Relaxed structures: Al0.625Ga0.375As0.5625P0.4375/AlAs on GaAs(001)

Each layer is strained to the substrate's lattice, and an alloy is one quasirandom cell.

A superlattice of the two layers (Al39As36Ga9P12), relaxed in r2SCAN:
96
Lattice="7.9917 0 0 0 7.9917 0 0 0 33.4988" pbc="T T T"
Al 4.038 0.004 0.704
Al 7.953 0.003 0.67
Al 3.997 3.994 0.737
Al 7.989 3.995 0.704
P 6.011 0.002 2.041
P 1.981 3.997 2.044
P 6.01 3.994 2.038
As 1.984 0.003 2.057
Ga 1.953 2.049 3.425
Ga 6.038 1.998 3.375
Al 1.95 5.947 3.416
Ga 6.041 5.993 3.37
As 4.012 2.018 4.779
P 7.975 2.015 4.765
As 4.011 5.975 4.757
P 7.976 5.978 4.761
Ga 7.987 0.002 6.066
Al 7.941 3.997 6.115
Al 4.05 4.008 6.204
Ga 4 7.983 6.15
As 1.975 4.007 7.522
P 6.02 4.007 7.529
As 1.973 7.983 7.529
As 6.017 7.984 7.532
Al 1.99 2.003 8.923
Ga 6.005 2.049 8.884
Al 6.044 5.943 8.922
Al 1.947 5.99 8.963
As 4.01 2.014 10.32
As 7.98 2.012 10.323
As 4.011 5.98 10.315
P 7.976 5.977 10.318
Al 7.988 4.037 11.71
Al 7.94 7.949 11.659
Al 4.052 7.99 11.715
Al 3.999 4 11.763
As 1.978 7.984 13.038
P 1.976 4.005 13.055
P 6.016 4.004 13.056
P 6.019 7.983 13.057
Ga 1.941 2.038 14.41
Ga 6.05 2 14.38
Al 1.951 5.955 14.424
Ga 6.041 5.99 14.396
As 4.004 2.004 15.764
P 7.984 2.005 15.779
As 4.001 5.987 15.779
P 7.985 5.987 15.782
Al 7.99 0 17.102
Al 7.981 3.995 17.114
Al 3.998 0.002 17.171
Al 4.008 3.993 17.185
As 1.979 0.001 18.556
As 6.013 0.002 18.56
As 1.979 3.993 18.558
As 6.014 3.992 18.578
Al 1.987 1.997 19.983
Al 6.005 1.993 19.99
Al 1.988 5.993 19.979
Al 6.004 5.997 19.986
As 0.002 1.995 21.419
As 3.994 1.996 21.397
As 0.002 5.994 21.415
As 3.994 5.994 21.395
Al 0 3.995 22.835
Al 3.995 3.995 22.821
Al 0.001 7.99 22.836
Al 3.994 7.99 22.823
As 5.99 3.995 24.25
As 2.001 3.995 24.25
As 2.001 7.99 24.251
As 5.99 7.99 24.25
Al 1.998 1.996 25.672
Al 5.992 1.997 25.673
Al 1.998 5.994 25.672
Al 5.992 5.993 25.674
As 0.001 1.996 27.095
As 3.994 1.996 27.094
As 0.001 5.994 27.095
As 3.994 5.994 27.094
Al 3.995 -0.001 28.519
Al 0.003 3.996 28.517
Al 3.991 3.995 28.512
Al 0 7.991 28.523
As 2 0 29.945
As 5.99 0 29.943
As 2.001 3.995 29.944
As 5.99 3.996 29.925
Al 2.003 1.998 31.37
Al 5.989 2.008 31.355
Al 2.004 5.993 31.369
Al 5.986 5.984 31.356
As 4.004 2.008 32.793
As 7.984 2.008 32.77
As 4.002 5.986 32.798
As 7.985 5.985 32.772
